Relaxed structures from a DFT study of interstitial H near the interface of HfO2/SiO2 on Si0.75Ge0.25(001) strained to Si

They can include metastable forms and reference structures, such as a clean host or a free molecule. Learned potentials proposed many of the starting structures, and made any amorphous part.

A periodic cell (Ge44H9Hf66O260Si200, net moment 1 μB), relaxed in HSE06:
579
Lattice="10.8885 10.8885 0 -10.8885 10.8885 0 1.0626 -0.3853 38.1647" pbc="T T T"
O -2.567 8.128 0.15
O -8.042 13.644 0.099
O 2.847 13.644 0.099
O -2.566 19.015 0.15
Si -1.408 9.265 0.213
Si -6.842 14.743 0.236
Si 4.047 14.742 0.236
Si -1.408 20.154 0.213
Si 1.599 1.74 0.339
Si 2.002 7.06 0.299
Si -6.815 9.387 0.291
Si 4.073 9.387 0.292
Si 1.6 12.629 0.339
Si 2.003 17.948 0.299
Si -3.678 6.98 0.413
Si -3.678 17.868 0.413
Si -1.751 3.561 0.504
Si -3.392 12.683 0.507
Si 7.497 12.683 0.507
Si -1.751 14.449 0.504
Si 0.251 8.137 1.512
Si 0.252 19.025 1.512
Si 3.064 5.5 1.645
Ge -5.297 8.18 1.642
Ge 5.592 8.18 1.642
Ge -8.058 10.94 1.555
Si -2.378 10.931 1.646
Ge 2.83 10.941 1.556
Si 8.511 10.931 1.646
Si -5.212 13.66 1.626
Si 5.677 13.66 1.626
Si 3.065 16.388 1.644
Ge -2.582 5.383 1.745
Ge -2.581 16.271 1.745
Ge 0.066 2.752 1.772
Ge 0.067 13.641 1.772
Si -6.59 12.256 2.944
Si 4.298 12.257 2.944
Ge 1.553 4.21 3.005
Si -1.072 6.782 2.961
Si -9.368 9.521 2.979
Si 1.52 9.522 2.979
Ge -3.871 9.611 2.982
Ge 7.017 9.611 2.982
Ge 1.553 15.099 3.004
Si -1.071 17.67 2.961
Si -3.975 4.093 3.143
Si -6.554 6.799 3.112
Si 4.335 6.799 3.112
Si -3.975 14.981 3.144
Si -1.122 1.287 3.179
Si -1.121 12.176 3.178
Ge -2.48 8.151 4.349
Ge -2.48 19.039 4.349
Si -2.542 2.712 4.428
Si 0.197 5.504 4.443
Si -7.976 8.197 4.372
Si 2.912 8.198 4.372
Si -5.277 10.928 4.384
Si 5.612 10.929 4.383
Ge -7.955 13.619 4.358
Si -2.542 13.6 4.428
Ge 2.934 13.619 4.359
Si 0.198 16.392 4.443
Si -5.24 5.472 4.521
Si -10.629 10.84 4.476
Si 0.259 10.841 4.477
Si -5.24 16.36 4.52
Si -1.158 4.093 5.782
Si 4.258 4.101 5.784
Si -3.846 6.827 5.825
Si 7.043 6.827 5.824
Si 1.566 6.853 5.753
Si -6.605 9.545 5.77
Si -1.145 9.514 5.773
Si 4.283 9.546 5.77
Si -9.299 12.252 5.805
Si -3.912 12.255 5.753
Si 1.589 12.253 5.805
Si 6.976 12.256 5.753
Si -1.157 14.981 5.782
Si 4.258 14.99 5.784
Si 1.567 17.74 5.753
Si -1.144 20.402 5.773
Ge -2.532 10.888 7.134
Ge 8.358 10.889 7.131
Ge -5.276 13.605 7.146
Ge 5.612 13.606 7.147
Si 0.21 2.73 7.157
Si -2.482 5.469 7.175
Ge 2.904 5.478 7.158
Ge 0.183 8.147 7.173
Si -5.23 8.194 7.165
Si 5.658 8.194 7.164
Si -7.924 10.927 7.169
Si 2.964 10.928 7.169
Si 0.209 13.619 7.16
Si -2.481 16.357 7.174
Ge 2.904 16.366 7.16
Ge 0.184 19.034 7.173
Si -1.15 1.366 8.518
Ge -3.893 4.119 8.544
Si 1.54 4.103 8.544
Si -6.57 6.815 8.537
Si 4.319 6.815 8.536
Ge -9.32 9.567 8.546
Ge 1.568 9.568 8.546
Si -1.151 12.254 8.52
Ge -3.892 15.007 8.544
Si 1.541 14.991 8.547
Si -1.165 6.797 8.598
Si -3.881 9.535 8.559
Si 7.009 9.536 8.555
Si -6.595 12.256 8.585
Si 4.291 12.257 8.586
Si -1.164 17.683 8.597
Si 2.945 2.792 9.896
Si 0.207 5.443 9.947
Si -5.262 5.469 9.945
Si 5.627 5.469 9.943
Si -2.529 8.184 9.941
Si 8.361 8.184 9.935
Si -5.197 10.914 9.934
Si 0.144 10.891 9.911
Si 5.692 10.914 9.93
Si 11.033 10.892 9.909
Ge -2.529 13.582 9.948
Ge 8.362 13.583 9.946
Si 2.944 13.679 9.9
Si 0.208 16.332 9.95
Ge -7.923 8.17 9.954
Ge 2.966 8.17 9.952
Si 1.551 1.395 11.126
Si 1.549 12.281 11.13
Si -1.185 4.111 11.28
Si -3.908 6.831 11.277
Si 1.562 6.801 11.322
Si 6.983 6.833 11.271
Si -1.196 9.544 11.349
Si 9.694 9.543 11.345
Si -6.513 9.556 11.284
Si 4.378 9.555 11.28
Si -1.185 14.997 11.281
Si 1.562 17.69 11.326
Si 4.303 4.111 11.35
Si -3.886 12.227 11.397
Si 7.003 12.228 11.392
Si 4.304 15 11.354
Ge 0.17 2.656 12.542
Ge -7.932 10.993 12.501
Ge 2.961 10.989 12.499
Ge 0.165 13.539 12.547
Ge -2.561 5.476 12.682
Si 2.976 5.532 12.701
Ge -5.204 8.187 12.748
Si 0.204 8.172 12.672
Ge 5.689 8.187 12.743
Ge -2.559 16.368 12.676
Si 2.974 16.418 12.707
Si 0.205 19.067 12.674
Si -2.55 10.862 12.804
Si 8.337 10.86 12.795
Si -5.233 13.619 12.755
Si 5.662 13.62 12.753
Ge 1.562 4.074 13.881
Si -9.247 9.591 13.865
Si 1.648 9.58 13.857
Ge 1.56 14.955 13.884
Si -1.153 6.847 14.067
Si -6.605 12.221 14.068
Si -1.122 12.202 14.075
Si 4.293 12.219 14.061
Si 9.767 12.203 14.058
Si -3.909 14.998 14.136
Si 6.98 14.994 14.147
Si -1.152 17.736 14.065
Si -6.655 6.913 14.185
Si 4.239 6.911 14.179
Ge -3.855 9.517 14.347
Ge 7.037 9.517 14.342
Si 2.635 2.499 15.229
Si 0.014 5.206 15.22
Si 2.643 13.378 15.225
Si 0.014 16.095 15.219
Si 0.545 0.174 15.288
Si -2.189 2.965 15.308
Si -7.636 8.772 15.342
Si 3.262 8.766 15.34
Si 0.556 11.045 15.282
Si -2.198 13.864 15.309
Si -5.047 5.756 15.447
Si 5.845 5.755 15.444
Si -5.836 10.42 15.385
Si 5.057 10.418 15.381
Si -2.637 7.825 15.628
Si 8.252 7.825 15.626
O 1.561 1.374 15.727
O 1.597 12.226 15.716
O -1.086 4.097 15.778
O -1.092 14.993 15.78
O -3.824 6.742 15.89
O 7.067 6.742 15.887
H 0.771 5.814 16.334
H 0.773 16.705 16.33
O 3.054 3.29 16.581
O -2.789 13.129 16.642
O 8.153 13.088 16.645
O 3.044 14.176 16.578
O 0.321 10.195 16.669
O 0.303 21.133 16.692
O 2.5 8.634 16.819
H -5.595 10.846 16.793
H 5.298 10.843 16.789
O 2.474 19.541 16.814
O 5.132 5.387 16.862
O 5.124 16.276 16.863
O -1.984 8.069 17.12
O -1.988 18.961 17.119
H -0.4 12.449 17.43
Si 1.293 9.341 17.665
Si 1.278 20.258 17.668
Si 2.573 3.386 18.119
Si 7.847 13.595 18.148
Si 2.574 14.266 18.119
O -4.459 14.416 18.116
O 6.452 14.41 18.062
O 1.049 3.975 18.223
O -0.859 5.908 18.164
Si -3.057 13.614 18.16
O 1.055 14.87 18.234
O -0.843 16.812 18.168
Si 5.291 4.657 18.284
Si 5.304 15.525 18.271
Si -1.094 7.497 18.357
O 0.345 8.234 18.366
Si -1.097 18.398 18.361
O 0.332 19.153 18.373
O -1.682 3.471 18.631
O -1.696 14.388 18.63
O 2.654 12.793 18.749
O 3.794 4.246 18.781
Si -0.402 4.483 18.801
O -8.923 10.276 18.817
O 1.959 10.261 18.817
O -8.223 12.807 18.76
O 3.812 15.104 18.779
Si -0.401 15.383 18.805
O -3.405 12.37 19.104
O 7.467 12.37 19.106
O -4.951 5.558 19.444
O 5.92 5.589 19.451
Si -8.835 11.646 19.678
Si 2.051 11.633 19.676
O -1.864 7.75 19.789
O -1.873 18.64 19.791
O 0.546 1.251 20.045
O -4.235 10.072 20.129
O 6.653 10.069 20.131
O 0.547 12.131 20.053
O -0.186 4.707 20.373
Si -3.367 11.43 20.403
Si 7.52 11.428 20.404
O -0.189 15.599 20.378
O -1.779 11.13 20.622
O 9.111 11.135 20.614
Si -4.52 5.181 20.961
O -7.977 11.461 21.027
O 2.915 11.455 21.022
Si -4.524 16.079 20.961
Si -0.512 1.02 21.217
O -3.081 4.527 21.247
Si -0.513 11.905 21.222
O -3.084 15.422 21.239
Si -1.699 7.981 21.386
Si -1.703 18.871 21.389
Hf -4.902 8.791 21.451
Hf 5.984 8.792 21.455
O 5.261 15.047 21.593
O -5.629 15.053 21.591
O -4.527 6.653 21.66
O 6.361 6.657 21.669
O 3.23 5.76 21.834
O -0.543 8.94 21.786
O -3.84 12.1 21.785
O 7.052 12.096 21.788
O 3.233 16.647 21.831
O -0.544 19.828 21.785
Hf -1.19 4.454 21.986
O -6.745 8.226 22.043
O 4.142 8.227 22.046
Hf -1.196 15.343 21.988
O -0.868 2.404 22.058
O -0.869 13.292 22.058
O -1.584 6.566 22.227
O -3.05 8.549 22.195
O 7.838 8.554 22.201
O -1.588 17.456 22.23
O 2.839 3.147 22.331
O 1.546 7.706 22.316
O 2.839 14.034 22.328
O 1.548 18.595 22.312
Si 3.871 4.37 22.355
Si 3.872 15.257 22.353
O 0.147 0.274 22.497
Si 3.005 7.189 22.537
O 0.144 11.161 22.503
Si 3.006 18.077 22.533
O -5.481 10.252 22.734
O 5.403 10.254 22.736
Hf -7.766 11.923 22.935
Hf 3.122 11.922 22.931
O 0.375 4.8 23.309
Hf 0.689 9.234 23.298
O 0.373 15.687 23.309
Hf 0.69 20.122 23.294
O -8.301 9.957 23.445
O 2.585 9.958 23.446
Hf -3.325 6.628 23.483
Hf -3.326 17.519 23.488
Hf -4.321 11.734 23.678
Hf 6.567 11.734 23.68
O -6.01 12.82 23.731
O 4.877 12.819 23.732
O 1.573 1.819 23.882
O 1.573 12.706 23.881
O 3.828 4.599 24.009
O -4.432 5.004 23.986
O 3.827 15.486 24.008
O -4.432 15.893 23.988
Hf -0.464 1.54 24.111
O -2.047 4.86 24.105
Hf -0.463 12.429 24.115
O -2.049 15.749 24.106
O 3.337 7.209 24.208
O -5.019 7.602 24.207
O 5.867 7.604 24.212
O -2.495 12.868 24.16
O 8.394 12.868 24.161
O 3.339 18.097 24.205
Hf 1.831 3.828 24.336
Hf -6.453 9.19 24.285
Hf 4.434 9.191 24.288
Hf 1.83 14.716 24.335
O 0.561 7.825 24.826
O 0.562 18.713 24.823
Hf -0.477 6.029 24.888
O -2.174 7.433 24.94
O -0.258 10.609 24.899
O 10.631 10.609 24.896
Hf -0.476 16.917 24.888
O -2.172 18.324 24.944
O -4.679 10.152 25.051
O 6.21 10.152 25.051
Hf 5.029 5.913 25.153
O -7.188 11.217 25.229
O 3.702 11.215 25.231
Hf -3.404 14.492 25.177
Hf 7.486 14.491 25.175
Hf 5.029 16.801 25.151
O 0.104 3.061 25.42
O 0.105 13.949 25.42
O 1.363 5.48 25.615
O 1.364 16.369 25.613
O -4.327 12.562 25.683
O 6.561 12.562 25.684
Hf -6.364 13.071 25.866
Hf 4.524 13.071 25.866
O 2.702 3.003 26.051
O 2.701 13.891 26.051
O -5.317 14.891 26.094
O 5.572 14.891 26.092
Hf 2.144 7.311 26.173
O -7.191 8.77 26.184
O 3.697 8.769 26.188
Hf 2.145 18.2 26.171
O -4.202 6.263 26.49
O 6.688 6.262 26.491
O 3.742 6.021 26.67
O -2.289 9.76 26.68
O 8.6 9.761 26.68
O 3.743 16.909 26.669
O -1.114 5.991 26.765
O -1.112 16.879 26.765
Hf -2.598 7.573 26.94
Hf 8.291 7.574 26.943
Hf 10.519 10.422 26.95
Hf -4.072 10.638 26.911
Hf 6.817 10.638 26.912
O 1.449 0.767 27.019
O 1.272 9.115 27.035
Hf -0.371 10.421 26.952
O 1.449 11.655 27.02
O 1.272 20.003 27.033
O -2.914 3.747 27.07
Hf -7.878 10.464 27.071
Hf 3.011 10.465 27.074
O -2.914 14.635 27.071
O -0.967 1.45 27.204
O -0.968 12.338 27.203
Hf 0.928 2.705 27.319
Hf 0.928 13.593 27.32
O -6.205 11.782 27.507
O 4.683 11.783 27.508
O -4.394 8.819 27.721
O 6.496 8.818 27.721
Hf -4.388 4.912 28.057
Hf -4.387 15.8 28.059
O 1.931 6.893 28.228
O -0.922 7.926 28.18
O 1.931 17.782 28.226
O -0.922 18.814 28.18
O -3.637 12.022 28.339
O 7.252 12.022 28.339
O -0.512 3.907 28.36
O -0.512 14.795 28.361
O 2.233 3.777 28.48
Hf -2.025 13.379 28.54
Hf 8.864 13.38 28.539
O 2.233 14.666 28.48
O -5.989 14.563 28.632
O 4.899 14.564 28.631
Hf 3.369 5.461 28.654
O -2.873 6.168 28.705
Hf 3.369 16.35 28.653
O -2.872 17.055 28.706
Hf -0.941 5.851 28.906
Hf -0.94 16.739 28.906
O -5.681 6.392 29.006
O 5.208 6.391 29.006
O -8.124 9.708 29.034
O 2.763 9.709 29.036
O -0.276 10.32 29.031
O 10.613 10.32 29.029
Hf 0.822 8.502 29.137
Hf 0.823 19.391 29.136
Hf -5.301 12.763 29.361
Hf 5.587 12.764 29.36
O 0.912 1.861 29.52
O 0.913 12.749 29.521
Hf -5.127 8.328 29.551
Hf 5.762 8.328 29.551
O -3.599 14.346 29.569
O 7.289 14.346 29.569
O -5.492 10.478 29.809
O 5.397 10.477 29.808
O -7.166 12.389 30.057
O 3.723 12.389 30.058
O 0.166 6.928 30.272
O 0.168 17.817 30.271
Hf 2.348 2.962 30.362
O -1.631 12.749 30.428
O 9.258 12.749 30.427
Hf 2.349 13.851 30.362
O 2.885 5.097 30.536
O -3.516 8.21 30.535
O 7.373 8.21 30.535
O 2.885 15.986 30.535
Hf -7.287 10.359 30.683
Hf 3.603 10.359 30.683
Hf -0.004 11.365 30.743
Hf 10.885 11.365 30.742
O -1.352 4.636 30.916
O -1.352 15.525 30.916
O 0.894 9.348 31.045
O 0.895 20.237 31.043
O -6.481 8.475 31.057
O 4.408 8.475 31.057
O -5.04 13.373 31.404
O 5.849 13.373 31.404
Hf -2.967 14.118 31.559
Hf 7.922 14.118 31.559
O 1.94 0.835 31.76
O 1.058 3.675 31.825
O 1.94 11.724 31.761
O 1.059 14.564 31.825
Si -0.31 4.482 32.129
Si -3.179 8.4 32.101
Si 7.71 8.4 32.1
Si -0.31 15.371 32.13
O 3.506 3.378 32.221
O -3.819 4.912 32.245
O 3.506 14.267 32.22
O -3.819 15.801 32.245
Hf 0.267 7.854 32.303
Hf 0.268 18.742 32.302
O 2.394 7.203 32.42
O -1.722 7.837 32.358
O -1.014 10.977 32.438
O 9.875 10.977 32.437
O 2.394 18.092 32.42
O -1.721 18.726 32.358
O -3.426 9.943 32.484
O 7.463 9.943 32.484
Hf 2.512 5.177 32.617
Hf 2.512 16.066 32.617
Si -6.064 13.477 32.673
Si 4.825 13.477 32.672
O 0.349 5.8 32.774
O -3.078 12.585 32.796
O 7.811 12.585 32.795
O 0.349 16.689 32.774
O -4.385 7.581 32.915
O 6.505 7.581 32.915
O -7.679 9.83 32.86
O 3.209 9.83 32.86
O -6.643 11.998 33.038
O 4.245 11.998 33.037
O 4.73 5.944 33.104
Hf -6.836 7.943 33.122
Hf 4.052 7.943 33.123
Si -2.481 11.127 33.088
Si 8.408 11.127 33.088
Si -8.15 11.352 33.149
Si 2.738 11.352 33.15
O 4.73 16.832 33.103
O -1.117 3.572 33.238
O -1.117 14.461 33.239
Si -4.512 5.932 33.252
Si 6.377 5.932 33.252
O -5.465 14.187 34.011
O 5.424 14.187 34.011
O 0.294 8.702 34.096
O 0.294 19.591 34.096
O 1.916 0.774 34.465
O 1.916 11.662 34.465
O 2.439 5.191 34.578
O 2.439 16.079 34.577
O -3.703 5.835 34.664
O -2.627 10.943 34.711
O 8.262 10.943 34.71
O -3.703 16.723 34.664
Si -0.907 3.417 34.897
Si -0.907 14.306 34.897
O 3.417 7.599 34.978
O 3.418 18.487 34.977
O 0.619 2.87 35.24
O 0.619 13.758 35.24
O -1.263 4.892 35.438
O -1.626 7.447 35.41
O -2.093 13.371 35.429
O 8.796 13.371 35.429
O -1.263 15.78 35.438
O -1.626 18.336 35.409
O 3.484 2.517 35.494
Si -0.133 8.122 35.529
O 3.484 13.406 35.494
Si -5.781 13.664 35.538
Si 5.108 13.663 35.538
Si -0.132 19.01 35.529
Si 1.953 1.941 35.598
Si -2.404 6.046 35.626
Si 2.442 6.438 35.6
Si 1.953 12.829 35.598
Si -2.404 16.934 35.626
Si 2.442 17.327 35.599
Si -3.085 12.113 35.722
Si 7.804 12.113 35.721
O -4.694 12.441 35.665
O 6.194 12.44 35.664
O 0.937 6.967 35.882
O 0.937 17.855 35.882
O -0.075 9.189 36.782
O -5.449 14.651 36.795
O 5.44 14.65 36.794
O -0.076 20.078 36.782
O 1.867 1.241 37.054
O 2.844 5.866 37.07
O -3.022 5.979 37.123
O 1.868 12.13 37.054
O 2.844 16.754 37.069
O -3.022 16.867 37.124
H -5.103 9.575 37.249
H 5.785 9.576 37.249
O -2.779 11.654 37.229
O 8.11 11.654 37.229
H -0.199 3.614 37.35
H -0.199 14.503 37.35
O -6.865 7.906 37.984
O 4.023 7.906 37.985
